Relaxed surfaces of BaIrO3 (P63cm)

Miller indices refer to the conventional cell with roughly a = 10.0 Å, c = 5.2 Å. A slab's termination, or an adsorbate's site, needn't be the most stable one. Unless it was free, the lattice is the bulk crystal's, which may come from another functional.

A (11-20) slab (18 Ba, 18 Ir and 54 O atoms, net moment 0.5 μB), relaxed in r2SCAN:
90
Lattice="5.1856 0 0 0 17.2759 0 0 0 29.1147" pbc="T T F"
O 1.757 0 8.045
O 0.844 5.741 8.015
O 0.844 11.535 8.015
Ba 1.29 2.868 8.15
Ba 1.247 8.638 8.173
Ba 1.29 14.408 8.15
O 4.377 1.409 8.888
O 3.409 4.339 8.85
O 3.411 7.154 8.854
O 3.411 10.122 8.854
O 3.409 12.937 8.85
O 4.377 15.867 8.888
Ir 4.713 5.746 9.524
Ir 4.713 11.53 9.524
Ir 0.466 0 9.59
Ir 3.073 0 9.556
Ir 2.136 5.748 9.557
Ir 2.136 11.528 9.557
O 1.787 1.387 10.312
O 0.816 4.364 10.284
O 0.816 7.128 10.295
O 0.816 10.148 10.295
O 0.816 12.912 10.284
O 1.787 15.889 10.312
O 4.351 0 11.132
O 3.436 5.758 11.102
O 3.436 11.518 11.102
Ba 3.854 2.892 11.293
Ba 3.894 8.638 11.276
Ba 3.854 14.384 11.293
Ba 1.281 0 12.906
Ba 1.277 5.754 12.881
Ba 1.277 11.522 12.881
O 0.832 2.884 12.998
O 1.793 8.638 12.994
O 0.832 14.392 12.998
O 3.417 1.523 13.795
O 3.416 4.257 13.8
O 4.395 7.276 13.789
O 4.395 10 13.789
O 3.416 13.019 13.8
O 3.417 15.753 13.795
Ir 2.13 2.888 14.559
Ir 4.723 2.888 14.556
Ir 0.496 8.638 14.559
Ir 3.089 8.638 14.556
Ir 2.13 14.388 14.559
Ir 4.723 14.388 14.556
O 0.824 1.523 15.32
O 0.824 4.257 15.314
O 1.802 7.276 15.326
O 1.802 10 15.326
O 0.824 13.019 15.314
O 0.824 15.753 15.32
O 3.425 2.884 16.117
O 4.386 8.638 16.121
O 3.425 14.392 16.117
Ba 3.874 0 16.209
Ba 3.869 5.754 16.234
Ba 3.869 11.522 16.234
Ba 1.261 2.892 17.821
Ba 1.301 8.638 17.839
Ba 1.261 14.384 17.821
O 1.758 0 17.982
O 0.843 5.758 18.013
O 0.843 11.518 18.013
O 4.379 1.387 18.802
O 3.409 4.364 18.831
O 3.409 7.128 18.82
O 3.409 10.148 18.82
O 3.409 12.912 18.831
O 4.379 15.889 18.802
Ir 3.059 0 19.525
Ir 0.481 0 19.559
Ir 2.12 5.746 19.591
Ir 4.728 5.748 19.558
Ir 2.12 11.53 19.591
Ir 4.728 11.528 19.558
O 1.784 1.409 20.226
O 1.784 15.867 20.226
O 0.816 4.339 20.264
O 0.818 7.154 20.261
O 0.818 10.122 20.261
O 0.816 12.937 20.264
Ba 3.84 8.638 20.942
Ba 3.883 2.868 20.965
Ba 3.883 14.408 20.965
O 4.349 0 21.07
O 3.437 5.741 21.1
O 3.437 11.535 21.1

A (11-21) slab (18 Ba, 18 Ir and 54 O atoms, net moment 2 μB), relaxed in r2SCAN with the first 36 atoms held:
90
Lattice="11.2417 0 0 -2.0328 11.0564 0 0 0 26.5895" pbc="T T F"
O 9.771 0.629 11.495
O 7.695 2.351 11.5
O 3.915 2.598 11.509
O 1.847 4.321 11.509
O 0.921 7.993 11.5
O -1.148 9.723 11.495
Ir 3.821 4.587 11.843
O 5.801 4.862 12.186
O 3.733 6.584 12.186
O 10.279 3.336 12.734
O 1.423 10.713 12.734
Ba 1.497 1.797 12.985
Ir 8.99 1.796 12.962
Ba 8.335 5.486 12.968
Ir 0.141 9.167 12.962
Ba 3.889 9.189 12.968
O 7.702 0.242 13.181
O -1.155 7.619 13.181
O 6.307 7.573 13.424
Ba 5.657 2.271 13.579
Ba 1.211 5.974 13.579
Ir 5.017 6.023 13.64
Ba 8.049 9.663 13.562
O 3.733 4.481 13.867
O 10.272 1.232 14.42
O 8.204 2.962 14.414
O 1.43 8.604 14.414
O -0.646 10.326 14.42
Ir 10.186 3.232 14.76
Ir 1.337 10.603 14.76
O 3.277 1.539 15.089
O 0.921 3.501 15.089
O 10.087 5.223 15.095
O 6.307 5.47 15.104
O 4.239 7.193 15.104
O 3.313 10.865 15.095
O 1.988 0.45 6.895
O 8.944 6.378 7.329
O 4.568 9.949 7.336
Ir 1.344 1.425 8.136
O 10.756 1.278 8.188
O 1.247 3.399 8.624
O 3.318 1.92 8.691
Ir 8.853 6.213 9.017
Ir 4.457 9.834 9.026
O 7.81 0.433 9.174
O -0.999 7.842 9.172
O 7.664 4.809 9.423
Ba 8.274 10.052 9.446
Ba 5.916 2.701 9.537
O 3.299 8.408 9.458
Ba 1.587 6.32 9.557
O 3.908 4.732 9.805
Ir 2.608 3.119 10.034
Ba 10.049 3.056 10.002
Ba 1.238 10.463 10.086
O 1.354 1.576 10.192
Ba 5.645 6.778 10.209
O 10.103 5.76 10.566
O 8.246 7.319 10.626
O 5.688 9.432 10.617
O 3.811 10.964 10.611
Ir 7.758 0.334 11.118
Ir -1.077 7.71 11.114
Ir 6.242 7.493 15.454
O 8.188 7.846 15.797
O 6.238 9.469 15.795
O 5.794 2.498 16.249
O 1.408 6.148 16.249
Ba 8.203 1.066 16.346
Ba -0.433 8.26 16.348
Ba 3.823 4.592 16.464
Ir 4.563 0.973 16.558
Ir 0.13 4.663 16.558
O 10.04 3.082 16.797
O 1.216 10.434 16.795
Ba 1.315 1.58 17.179
Ba 8.152 5.343 17.224
Ba 3.78 8.981 17.222
Ir 7.719 9.267 17.194
O 6.334 7.605 17.409
O 5.939 0.581 17.9
O 3.925 2.215 17.917
O 1.468 4.261 17.916
O -0.503 5.945 17.899
O 8.739 10.491 17.943
Ir 5.954 2.678 18.256
Ir 1.558 6.342 18.256
O 6.86 3.81 19.19
O 2.509 7.439 19.189

A (11-21) slab (18 Ba, 18 Ir and 54 O atoms, net moment 0.2 μB), relaxed in r2SCAN with the first 36 atoms held:
90
Lattice="11.2417 0 0 -2.0328 11.0564 0 0 0 26.5748" pbc="T T F"
O 9.771 0.629 11.48
O 7.695 2.351 11.486
O 3.915 2.598 11.495
O 1.847 4.321 11.495
O 0.921 7.993 11.486
O -1.148 9.723 11.48
Ir 3.821 4.587 11.828
O 5.801 4.862 12.172
O 3.733 6.584 12.172
O 10.279 3.336 12.719
O 1.423 10.713 12.719
Ir 8.99 1.796 12.948
Ir 0.141 9.167 12.948
Ba 1.497 1.797 12.971
Ba 8.335 5.486 12.954
Ba 3.889 9.189 12.954
O 7.702 0.242 13.166
O -1.155 7.619 13.166
O 6.307 7.573 13.409
Ba 8.049 9.663 13.547
Ba 5.657 2.271 13.564
Ba 1.211 5.974 13.564
Ir 5.017 6.023 13.625
O 3.733 4.481 13.852
O 10.272 1.232 14.405
O 8.204 2.962 14.399
O 1.43 8.604 14.399
O -0.646 10.326 14.405
Ir 10.186 3.232 14.745
Ir 1.337 10.603 14.745
O 3.277 1.539 15.074
O 0.921 3.501 15.074
O 10.087 5.223 15.08
O 6.307 5.47 15.089
O 4.239 7.193 15.089
O 3.313 10.865 15.08
O 10.674 1.468 8.075
O -0.487 10.763 8.075
Ir 1.242 1.491 8.372
O 3.3 1.833 8.707
O 1.206 3.577 8.707
O 7.788 4.797 8.94
O 3.309 8.527 8.94
O 7.727 0.208 9.128
O -1.193 7.637 9.128
Ba 8.399 10.084 9.353
Ba 5.837 2.593 9.536
Ba 1.495 6.21 9.536
Ir 8.649 6.275 9.452
Ir 4.608 9.641 9.452
O 3.936 4.726 9.773
Ir 2.624 3.151 10.04
Ba 10.104 3.189 10.112
Ba 1.31 10.515 10.112
Ba 5.605 6.73 10.202
O 1.37 1.644 10.296
O 8.209 7.63 10.783
O 6.02 9.453 10.783
Ir 7.667 0.321 11.114
Ir -1.071 7.598 11.114
O 5.733 0.531 11.185
O -0.515 5.735 11.185
Ir 6.241 7.493 15.43
O 8.186 7.836 15.743
O 6.226 9.468 15.743
Ba 8.18 1.022 16.29
Ba -0.475 8.23 16.29
O 5.816 2.43 16.395
O 1.338 6.159 16.395
Ir 4.531 0.921 16.544
Ir 0.086 4.623 16.544
Ba 3.904 4.687 16.614
O 10.043 3.013 16.766
O 1.147 10.422 16.766
Ba 1.296 1.556 17.149
Ir 7.722 9.272 17.134
Ba 8.027 5.334 17.201
Ba 3.795 8.859 17.201
O 6.356 7.631 17.386
O 5.833 0.431 17.91
O -0.631 5.814 17.91
O 8.737 10.489 17.894
O 4.001 2.188 17.963
O 1.428 4.331 17.963
O 5.862 4.273 18.379
O 3.142 6.538 18.379
Ir 5.969 2.451 18.452
Ir 1.332 6.313 18.452
O 7.008 1.997 19.719
O 0.697 7.253 19.719

A (21-30) slab (24 Ba, 24 Ir and 72 O atoms, net moment 2.9 μB), relaxed in r2SCAN with the first 60 atoms held:
120
Lattice="5.1856 0 0 0 26.3894 0 0 0 30.831" pbc="T T F"
O 3.408 6.067 12.189
O 1.808 1.591 12.257
O 0.816 12.021 12.629
Ir 2.119 7.54 12.695
Ir 4.712 7.54 12.695
Ba 3.865 16.324 12.705
Ba 1.272 25.118 12.69
O 4.401 3.06 12.766
O 3.408 13.484 13.136
O 0.816 9.01 13.209
O 4.401 0.417 13.274
O 0.816 22.321 13.343
O 0.816 6.36 13.711
Ir 0.504 1.885 13.783
Ir 3.097 1.885 13.783
Ba 3.865 10.678 13.768
Ba 1.272 19.481 13.798
O 3.408 23.8 13.855
O 3.408 7.839 14.223
O 1.808 3.353 14.292
O 0.816 16.675 14.43
O 3.408 21.15 14.357
O 1.808 0.71 14.8
Ba 3.865 5.041 14.876
Ba 1.272 13.835 14.861
O 3.408 18.139 14.937
Ir 2.119 22.62 14.871
Ir 4.712 22.62 14.871
O 4.401 2.179 15.309
O 0.816 24.092 15.377
O 1.808 11.016 15.522
O 3.408 15.492 15.454
O 0.816 21.446 15.894
Ba 1.272 8.153 15.954
O 4.401 12.485 16.031
Ir 2.119 16.965 15.96
Ir 4.712 16.965 15.96
Ba 3.865 25.749 15.97
O 3.408 22.909 16.401
O 4.401 9.841 16.539
O 0.816 18.434 16.474
O 0.816 5.356 16.608
Ir 0.504 11.31 17.048
Ir 3.097 11.31 17.048
O 0.816 15.785 16.975
Ba 3.865 20.103 17.032
Ba 1.272 2.516 17.063
O 3.408 6.835 17.12
O 3.408 17.263 17.488
O 3.408 4.185 17.622
O 1.808 12.778 17.557
O 0.816 26.1 17.695
Ir 2.119 5.655 18.136
Ir 4.712 5.655 18.136
O 1.808 10.135 18.065
Ba 3.865 14.466 18.141
Ba 1.272 23.26 18.126
O 3.408 1.174 18.202
O 0.816 7.128 18.641
O 4.401 11.603 18.574
O 0.891 24.049 8.019
Ba 1.332 21.371 8.569
O 3.482 25.661 8.575
O 1.767 18.538 9.012
O 3.451 22.964 8.988
Ir 4.776 24.435 9.443
Ir 2.178 24.474 9.456
Ba 1.289 15.74 9.64
O 4.387 20.086 9.577
O 0.862 25.938 10.023
O 0.83 12.907 10.093
O 4.388 17.318 10.09
Ir 0.476 18.834 10.527
Ir 3.083 18.826 10.493
O 0.887 23.246 10.458
O 3.402 14.432 10.617
Ba 3.888 0.94 10.669
Ba 1.226 10.107 10.799
O 1.797 20.326 10.988
O 3.478 24.784 11
O 0.823 7.254 11.179
O 3.399 11.687 11.18
O 1.793 17.607 11.491
Ir 2.125 13.205 11.604
Ir 4.701 13.199 11.579
O 3.406 8.769 11.729
Ba 3.857 21.99 11.658
Ba 1.262 4.551 11.904
O 0.808 14.699 12.046
O 4.362 19.124 12.044
O 1.77 20.46 18.787
O 3.401 24.885 18.784
Ba 3.855 8.644 18.927
O 0.813 4.426 19.102
Ba 1.264 17.594 19.173
Ir 4.718 26.38 19.227
O 4.386 21.977 19.34
Ir 2.108 26.385 19.252
O 0.806 1.507 19.651
O 3.416 5.941 19.652
O 0.886 14.8 19.831
O 4.39 19.259 19.843
Ba 3.819 3.088 20.032
Ba 1.296 12.255 20.162
O 0.809 25.152 20.214
Ir 0.491 20.758 20.338
Ir 3.069 20.751 20.304
O 3.48 16.338 20.373
O 3.422 0.287 20.738
O 1.795 22.266 20.741
O 3.455 13.647 20.808
Ba 3.882 23.844 21.191
O 1.795 19.498 21.254
Ir 2.184 15.149 21.388
Ir 4.771 15.11 21.375
O 0.858 16.62 21.843
O 4.36 21.046 21.819
O 0.889 13.923 22.256
Ba 3.925 18.213 22.262
O 3.484 15.536 22.812

A (20-21) slab (24 Ba, 24 Ir and 72 O atoms, net moment 3.8 μB), relaxed in r2SCAN with the first 43 atoms held:
120
Lattice="9.9743 0 0 4.9871 13.4973 0 0 0 29.0064" pbc="T T F"
O 3.43 2.772 12.25
O 5.77 9.577 12.181
O 11.528 7.366 12.335
Ba 8.304 3.111 12.556
O 6.544 12.428 12.81
O 4.205 5.622 12.878
O 10.751 10.22 12.96
Ir 4.987 3.77 13.087
Ba 11.644 12.79 13.088
Ir 9.974 8.357 13.16
O 5.762 1.904 13.291
O 0.775 1.79 13.428
O 9.197 6.505 13.369
Ir 4.987 13.433 13.64
Ba 3.34 8.947 13.651
O 14.179 11.569 13.841
O 6.544 4.764 13.909
O 8.42 9.358 13.994
Ba 11.644 5.103 14.215
O 8.417 0.923 14.469
O 5.77 7.615 14.537
O 9.197 12.212 14.62
Ba 3.317 1.285 14.747
Ir 4.987 5.763 14.747
Ir 9.974 10.349 14.819
O 4.213 3.896 14.95
O 10.751 8.497 15.029
O 9.2 3.783 15.087
Ir 9.974 1.928 15.3
Ba 6.634 10.939 15.311
O 0.783 0.064 15.5
O 3.43 6.756 15.568
O 11.528 11.351 15.654
Ba 8.304 7.095 15.874
O 1.557 2.915 16.128
O 4.205 9.607 16.197
O 5.764 0.707 16.279
Ba 6.657 3.278 16.407
Ir 4.987 7.755 16.406
Ir 9.974 12.341 16.479
O 5.762 5.889 16.61
O 10.749 5.775 16.746
O 9.197 10.489 16.688
O 9.587 0.672 7.345
O 9.969 9.284 7.773
O 9.051 4.168 8.128
O 5.184 5.439 8.108
O 10.78 12.918 8.065
Ir 9.726 2.133 8.252
Ir 9.991 10.977 8.329
Ba 8.512 7.11 8.463
O 4.311 9.02 8.606
Ba 6.618 3.095 8.798
Ir 5.111 7.053 8.815
O 8.607 12.253 9.045
O 1.311 3.253 9.116
Ba 13.306 12.54 9.23
O 4.253 1.723 9.546
O 10.799 6.257 9.606
O 6.507 8.347 9.589
Ir 10.012 13.344 9.78
Ir 9.9 4.396 9.867
Ba 11.773 8.76 9.957
O 9.071 2.631 10.115
O 5.792 11.338 10.127
O 10.762 11.502 10.111
Ir 5.039 9.458 10.32
Ba 3.184 4.857 10.415
O 6.603 0.865 10.571
O 8.329 5.471 10.644
O 4.321 7.602 10.601
Ba 1.693 1.131 10.861
O 13.402 10.457 11.127
O 5.767 3.688 11.19
O 9.216 8.214 11.247
Ir 5.009 1.812 11.41
Ba 8.289 10.823 11.445
Ir 9.974 6.337 11.479
O 9.214 13.472 11.643
O 10.771 4.49 11.742
O 14.2 13.284 11.734
Ir 4.994 11.435 11.971
Ba 6.649 6.958 12.089
Ba 13.332 12.871 16.803
Ir 9.97 3.894 16.966
O 9.201 2.011 17.216
O 6.565 8.722 17.251
O 8.461 13.375 17.33
Ba 11.674 9.033 17.561
O 8.355 4.84 17.768
O 5.773 11.536 17.864
Ba 3.237 5.284 17.97
Ir 4.992 9.724 18.071
Ir 5.038 0.9 18.187
O 4.304 2.793 18.185
O 4.185 7.824 18.279
O 10.801 12.497 18.328
O 9.177 7.755 18.494
Ba 1.81 1.455 18.602
Ir 9.909 5.894 18.615
O 10.744 3.998 18.857
O 13.513 10.889 18.889
Ba 8.258 11.028 19.042
O 6.423 2.064 19.062
Ba 6.606 7.144 19.493
O 11.229 7.073 19.498
O 5.764 4.708 19.704
Ir 5.095 12.027 19.689
O 5.85 10.102 19.83
O 4.339 1.064 19.968
Ba 8.327 3.503 20.048
O 10.523 9.775 19.985
Ir 4.977 3.048 20.107
O 6.669 12.845 20.21
O 13.94 13.327 20.294
O 9.012 6.074 20.373
Ir 9.765 8.085 20.427
Ba 11.765 11.935 20.537
O 4.364 3.099 21.695
O 9.109 8.239 21.997

A (10-11) slab (18 Ba, 18 Ir and 54 O atoms, net moment 1 μB), relaxed in r2SCAN with the first 33 atoms held:
90
Lattice="9.9743 0 0 4.9871 10.075 0 0 0 29.0763" pbc="T T F"
O 6.544 6.888 12.239
O 5.77 1.774 12.284
O 8.42 3.6 12.346
Ba 11.644 7.139 12.621
O 4.205 5.738 12.929
O 3.43 0.624 12.975
O 10.751 2.446 13.039
Ba 8.304 0.843 13.375
Ir 4.987 7.563 13.354
Ir 9.974 4.263 13.451
O 10.749 9.537 13.672
O 5.762 9.385 13.764
O 9.197 6.088 13.876
Ir 4.987 1.291 14.095
Ba 6.634 4.658 14.109
O 4.205 3.109 14.507
O 13.404 8.223 14.462
O 11.528 4.934 14.569
Ba 8.304 8.473 14.843
O 6.544 1.959 15.198
O 5.77 7.072 15.152
O 9.197 3.78 15.262
Ba 1.67 2.178 15.598
Ir 4.987 8.897 15.577
Ir 9.974 5.598 15.674
O 4.213 0.797 15.895
O 9.2 0.644 15.987
O 10.751 7.423 16.099
Ir 4.987 2.626 16.318
Ba 3.34 5.993 16.332
O 5.77 4.443 16.73
O 6.544 9.557 16.685
O 8.42 6.269 16.792
O 9.13 1.847 7.228
O 5.297 3.692 7.639
O 9.304 9.126 7.774
Ba 11.381 4.556 8.645
Ir 4.897 4.988 8.719
Ir 9.778 1.485 8.771
O 5.47 9.841 8.763
O 10.693 6.937 9.102
Ba 13.371 8.282 9.101
O 5.622 6.706 9.283
Ir 9.936 8.661 9.279
O 9.133 3.448 9.455
Ba 6.586 2.226 9.846
O 3.454 5.589 9.942
O 1.333 2.155 9.979
O 4.292 0.439 10.079
O 11.391 9.276 10.582
O 9.182 1.19 10.699
Ba 8.274 5.805 10.654
Ir 5.027 6.093 11.1
Ba 6.676 9.674 11.111
Ir 9.958 2.958 11.229
O 5.905 4.355 11.225
O 9.277 8.249 11.165
O 4.218 7.981 11.515
O 10.793 4.801 11.621
Ir 9.98 10.023 11.823
Ba 3.342 3.346 12.046
Ba 11.661 9.795 16.931
O 3.352 3.221 17.359
O 4.162 8.337 17.369
O 10.74 5.173 17.486
Ir 9.972 0.087 17.786
Ba 8.193 3.472 17.94
Ir 9.976 7.012 17.937
O 5.733 2.096 18.126
O 10.727 1.852 18.329
O 9.263 8.792 18.439
Ir 4.88 3.95 18.512
Ba 6.657 7.226 18.468
O 4.069 5.729 18.86
O 8.599 0.882 19.011
Ba 3.335 1.07 19.126
O 11.485 7.687 19.08
O 6.255 4.754 19.627
O 5.761 9.659 19.562
O 9.247 6.613 19.723
Ba 11.498 4.888 19.953
Ir 10.113 1.546 20.245
O 9.449 3.268 20.248
O 3.989 3.622 20.22
Ir 10.011 8.388 20.369
Ba 13.447 8.681 20.53
Ir 4.703 5.555 20.773
O 0.77 1.181 21.791
O 10.034 9.178 21.877
O 4.555 6.671 22.088

A (10-12) slab (30 Ba, 30 Ir and 90 O atoms, net moment 1.9 μB), relaxed in r2SCAN with the first 60 atoms held:
150
Lattice="9.9743 0 0 0 18.0374 0 0 0 28.2694" pbc="T T F"
O 4.205 1.002 12.091
Ba 6.634 2.602 12.088
Ir 4.987 5.603 12.071
O 0.783 10.021 12.091
Ba 8.328 11.621 12.088
Ir 0 14.622 12.071
O 9.197 4.045 12.214
O 5.764 13.064 12.214
O 8.417 8.736 12.477
O 6.544 17.755 12.477
O 1.554 2.756 12.601
O 3.433 11.775 12.601
O 5.762 7.268 12.918
O 0.775 7.438 12.867
Ba 3.317 8.85 12.919
O 9.2 16.286 12.918
O 4.213 16.457 12.867
Ba 1.67 17.869 12.919
O 9.197 1.467 12.988
O 5.764 10.486 12.988
O 3.43 5.969 13.307
O 1.557 14.988 13.307
Ir 4.987 0.088 13.727
O 5.77 4.685 13.693
Ba 8.304 6.118 13.739
Ir 0 9.106 13.727
O 9.192 13.703 13.693
Ba 6.657 15.137 13.739
Ir 0 3.127 13.836
Ir 4.987 12.145 13.836
O 5.77 1.748 14.575
Ba 3.34 3.347 14.571
Ir 4.987 6.349 14.555
O 9.192 10.766 14.575
Ba 1.647 12.366 14.571
Ir 0 15.367 14.555
O 0.777 4.79 14.697
O 4.21 13.809 14.697
O 3.43 0.463 14.96
O 1.557 9.482 14.96
O 8.42 3.501 15.084
O 6.541 12.52 15.084
Ba 8.304 0.577 15.403
O 4.213 8.013 15.401
O 9.2 8.183 15.35
Ba 6.657 9.595 15.403
O 0.775 17.032 15.401
O 5.762 17.202 15.35
O 0.777 2.212 15.471
O 4.21 11.231 15.471
O 6.544 6.715 15.791
O 8.417 15.734 15.791
Ir 4.987 0.833 16.21
O 4.205 5.43 16.176
Ba 1.67 6.864 16.223
Ir 0 9.852 16.21
O 0.783 14.449 16.176
Ba 3.317 15.882 16.223
Ir 0 3.872 16.319
Ir 4.987 12.891 16.319
O 9.932 7.11 7.025
O 5.088 10.154 7.025
O 0.434 0.396 7.22
O 5.405 15.753 7.305
O 4.367 5.711 7.892
O 8.877 13.428 8.108
Ba 1.806 16.257 8.064
O 1.789 13.635 8.531
Ir 9.964 7.616 8.641
Ir 4.977 16.799 8.627
Ir 0.193 1.275 8.701
Ir 5.04 10.614 8.652
O 5.798 3.344 8.885
Ba 8.345 4.295 9.085
Ba 6.437 13.705 9.169
Ir 4.972 4.941 9.279
Ir 0.105 13.807 9.302
O 5.631 0.31 9.616
O 9.221 9.246 9.586
O 0.791 3.115 9.687
Ba 1.86 10.866 9.706
O 4.249 12.249 9.747
Ba 3.385 1.927 9.754
O 1.492 7.98 9.941
O 3.48 17.096 9.903
O 8.593 1.869 10.059
O 6.49 11.04 10.123
O 9.204 6.703 10.309
O 0.768 15.411 10.36
O 4.284 6.482 10.497
Ba 6.592 8.237 10.506
O 4.274 9.799 10.461
O 0.809 0.742 10.557
Ba 8.288 17.165 10.618
O 6.436 5.208 10.726
O 8.548 14.186 10.719
O 5.943 15.586 10.911
O 4.28 4.04 11.028
O 0.802 13.063 11.046
Ir 9.965 8.344 11.192
Ir 5.027 17.292 11.192
Ba 1.691 5.417 11.319
Ir 0.024 2.365 11.373
Ir 4.994 11.398 11.366
Ba 3.36 14.354 11.426
Ba 6.658 4.09 16.939
Ir 4.993 7.111 17.025
Ba 8.29 13.08 16.97
Ir 9.946 16.117 17.018
O 4.283 2.47 17.128
O 0.722 11.481 17.1
O 9.276 5.489 17.336
O 5.708 14.473 17.322
O 6.474 1.278 17.463
O 8.51 10.236 17.452
O 1.504 4.239 17.595
Ba 1.717 1.154 17.662
O 3.561 13.316 17.677
O 9.145 17.751 17.774
O 4.207 17.924 17.815
O 5.72 8.708 17.921
O 0.777 9.204 17.935
O 5.715 12.047 17.899
Ba 3.394 10.325 17.96
O 9.227 3.166 18.075
O 3.507 7.456 18.277
O 1.348 16.612 18.349
Ba 6.548 16.62 18.465
O 5.799 6.274 18.618
Ba 8.145 7.647 18.599
O 9.143 15.371 18.676
Ir 4.978 1.527 18.88
Ir 0.017 10.85 18.898
Ba 3.693 4.713 19.041
Ir 0.041 4.748 19.07
Ir 5.046 13.593 19.105
O 5.807 3.232 19.402
Ba 1.688 14.161 19.363
O 4.231 15.184 19.514
O 1.618 11.385 19.642
Ir 4.985 7.867 19.722
Ir 9.677 17.237 19.652
O 8.428 5.106 19.95
O 8.73 11.151 20.009
O 1.325 5.02 20.207
Ba 7.955 2.501 20.318
O 4.582 1.024 20.496
O 5.655 12.825 20.487
O 9.331 0.102 21.09
O 4.938 8.291 21.356
